Relaxed crystal structures

ZnRh2O5 (P63/mmc), relaxed in r2SCAN:
{"group": "P6_3/mmc", "cell": {"a": 3.108, "c": 22.811}, "sites": [["Zn", "2b", 0, 0, 0.25], ["Rh", "4e", 0, 0, 0.0933], ["O", "2c", "1/3", "2/3", 0.25], ["O", "4f", "1/3", "2/3", 0.0548], ["O", "4f", "1/3", "2/3", 0.6342]]}

ZnRh2O5 (Cc), relaxed in r2SCAN:
{"group": "Cc", "cell": {"a": 9.873, "b": 5.216, "c": 6.944, "beta": 108.86}, "sites": [["Rh", "4a", 0, -0.0082, 0], ["Zn", "4a", 0.654, -0.0178, 0.2134], ["Rh", "4a", 0.3809, -0.0042, 0.2769], ["O", "4a", 0.8965, 0.3181, 0.0314], ["O", "4a", 0.0745, 0.6509, 0.9368], ["O", "4a", 0.6892, 0.6318, 0.1406], ["O", "4a", 0.3177, 0.3279, 0.8609], ["O", "4a", 0.495, 0.3137, 0.2494]]}

ZnRh2O5 (Cc), relaxed in r2SCAN:
{"group": "Cc", "cell": {"a": 12.668, "b": 4.953, "c": 5.314, "beta": 98.88}, "sites": [["Rh", "4a", 0, 0.2422, 0], ["Zn", "4a", 0.1699, 0.2575, 0.4781], ["Rh", "4a", 0.8092, 0.2571, 0.5838], ["O", "4a", 0.9549, 0.5837, 0.1601], ["O", "4a", 0.1564, 0.6175, 0.5943], ["O", "4a", 0.3533, 0.587, 0.9237], ["O", "4a", 0.7572, 0.5677, 0.7543], ["O", "4a", 0.5441, 0.5693, 0.3316]]}

ZnRh2O5 (P-1), relaxed in r2SCAN:
{"group": "P-1", "cell": {"a": 5.225, "b": 7.97, "c": 5.924, "alpha": 66.74, "beta": 71.73, "gamma": 109.04}, "sites": [["Rh", "2i", 0.1891, 0.3909, 0.0059], ["Rh", "2i", 0.406, 0.8045, 0.0002], ["Zn", "2i", 0.7938, 0.847, 0.3619], ["O", "2i", 0.2323, 0.9091, 0.2231], ["O", "2i", 0.4146, 0.311, 0.2216], ["O", "2i", 0.0274, 0.5197, 0.1967], ["O", "2i", 0.8035, 0.1185, 0.2224], ["O", "2i", 0.593, 0.6953, 0.2211]]}

RhO2 (P-3m1), relaxed in r2SCAN:
{"group": "P-3m1", "cell": {"a": 3.05, "c": 4.344}, "sites": [["Rh", "1a", 0, 0, 0], ["O", "2d", "1/3", "2/3", 0.2138]]}

ZnRh2O5 (Pmn21), relaxed in r2SCAN:
{"group": "Pmn2_1", "cell": {"a": 3.099, "b": 11.959, "c": 4.598}, "sites": [["Rh", "2a", 0, 0.2757, 0], ["Rh", "2a", 0, 0.9077, 0.0051], ["Zn", "2a", 0, 0.5578, -0.025], ["O", "2a", 0, 0.4217, 0.2298], ["O", "2a", 0, 0.1568, 0.7131], ["O", "2a", 0, 0.0253, 0.3016], ["O", "2a", 0, 0.7859, 0.7158], ["O", "2a", 0, 0.66, 0.2932]]}

ZnRh2O5 (Pmn21), relaxed in r2SCAN:
{"group": "Pmn2_1", "cell": {"a": 3.104, "b": 60.598, "c": 4.548}, "sites": [["Rh", "2a", 0, 0.3476, -0.0078], ["Rh", "2a", 0, 0.2742, 0], ["Rh", "2a", 0, 0.2011, 0.0009], ["Rh", "2a", 0, 0.1279, 0.0016], ["Rh", "2a", 0, 0.0549, 0.0014], ["Rh", "2a", 0, 0.9817, 0.0017], ["Rh", "2a", 0, 0.9087, 0.0014], ["Rh", "2a", 0, 0.8355, 0.0019], ["Rh", "2a", 0, 0.7624, 0.0017], ["Rh", "2a", 0, 0.689, 0.0031], ["Zn", "2a", 0, 0.4047, 0.963], ["Zn", "2a", 0, 0.4592, 0.9633], ["Zn", "2a", 0, 0.5132, 0.9625], ["Zn", "2a", 0, 0.5669, 0.9611], ["Zn", "2a", 0, 0.6203, 0.9627], ["O", "2a", 0, 0.3775, 0.2122], ["O", "2a", 0, 0.4321, 0.1989], ["O", "2a", 0, 0.4863, 0.2], ["O", "2a", 0, 0.5401, 0.2009], ["O", "2a", 0, 0.5934, 0.2035], ["O", "2a", 0, 0.2976, 0.2972], ["O", "2a", 0, 0.2233, 0.3105], ["O", "2a", 0, 0.1499, 0.3144], ["O", "2a", 0, 0.0768, 0.3137], ["O", "2a", 0, 0.0036, 0.3151], ["O", "2a", 0, 0.9306, 0.3137], ["O", "2a", 0, 0.8574, 0.3145], ["O", "2a", 0, 0.7846, 0.3112], ["O", "2a", 0, 0.7122, 0.2996], ["O", "2a", 0, 0.6406, 0.2787], ["O", "2a", 0, 0.3234, 0.717], ["O", "2a", 0, 0.2516, 0.695], ["O", "2a", 0, 0.1791, 0.6906], ["O", "2a", 0, 0.1059, 0.6888], ["O", "2a", 0, 0.033, 0.6894], ["O", "2a", 0, 0.9597, 0.6886], ["O", "2a", 0, 0.8867, 0.6897], ["O", "2a", 0, 0.8134, 0.6899], ["O", "2a", 0, 0.7398, 0.6971], ["O", "2a", 0, 0.6641, 0.7172]]}

ZnRh2O5 (Imm2), relaxed in r2SCAN:
{"group": "Imm2", "cell": {"a": 3.092, "b": 11.619, "c": 4.701}, "sites": [["Rh", "4d", 0, 0.158, 0], ["Zn", "2b", 0, 0.5, 0.9628], ["O", "2a", 0, 0, 0.2165], ["O", "4d", 0, 0.391, 0.2763], ["O", "4d", 0, 0.2962, 0.7465]]}

ZnRh2O5 (Pnma), relaxed in r2SCAN:
{"group": "Pnma", "cell": {"a": 22.958, "b": 3.118, "c": 4.809}, "sites": [["Rh", "4c", 0.113, 0.25, 0.6933], ["Rh", "4c", 0.2957, 0.25, 0.6923], ["Zn", "4c", 0.9657, 0.25, 0.8129], ["O", "4c", 0.0485, 0.25, 0.9633], ["O", "4c", 0.1657, 0.25, 0.3719], ["O", "4c", 0.243, 0.25, 1.014], ["O", "4c", 0.3502, 0.25, 0.3764], ["O", "4c", 0.4294, 0.25, 1.0307]]}

ZnRh2O5 (Cmcm), relaxed in r2SCAN:
{"group": "Cmcm", "cell": {"a": 3.873, "b": 9.883, "c": 9.851}, "sites": [["Zn", "4c", 0, 0.2003, 0.25], ["Rh", "8f", 0, 0.1377, 0.5588], ["O", "4c", 0, 0.7705, 0.25], ["O", "8f", 0, 0.0502, 0.1142], ["O", "8f", 0, 0.318, 0.0538]]}

ZnRh2O5 (Pmn21), relaxed in r2SCAN:
{"group": "Pmn2_1", "cell": {"a": 3.103, "b": 24.138, "c": 4.559}, "sites": [["Zn", "2a", 0, 0.0374, 0], ["Zn", "2a", 0, 0.9023, 0.0026], ["Rh", "2a", 0, 0.179, 0.0306], ["Rh", "2a", 0, 0.3623, 0.0385], ["Rh", "2a", 0, 0.5458, 0.0411], ["Rh", "2a", 0, 0.7296, 0.0397], ["O", "2a", 0, 0.1047, 0.2531], ["O", "2a", 0, 0.2385, 0.7476], ["O", "2a", 0, 0.3047, 0.3385], ["O", "2a", 0, 0.4186, 0.7336], ["O", "2a", 0, 0.4899, 0.3492], ["O", "2a", 0, 0.6023, 0.7335], ["O", "2a", 0, 0.6722, 0.3419], ["O", "2a", 0, 0.7906, 0.7499], ["O", "2a", 0, 0.8515, 0.3195], ["O", "2a", 0, 0.9702, 0.2419]]}
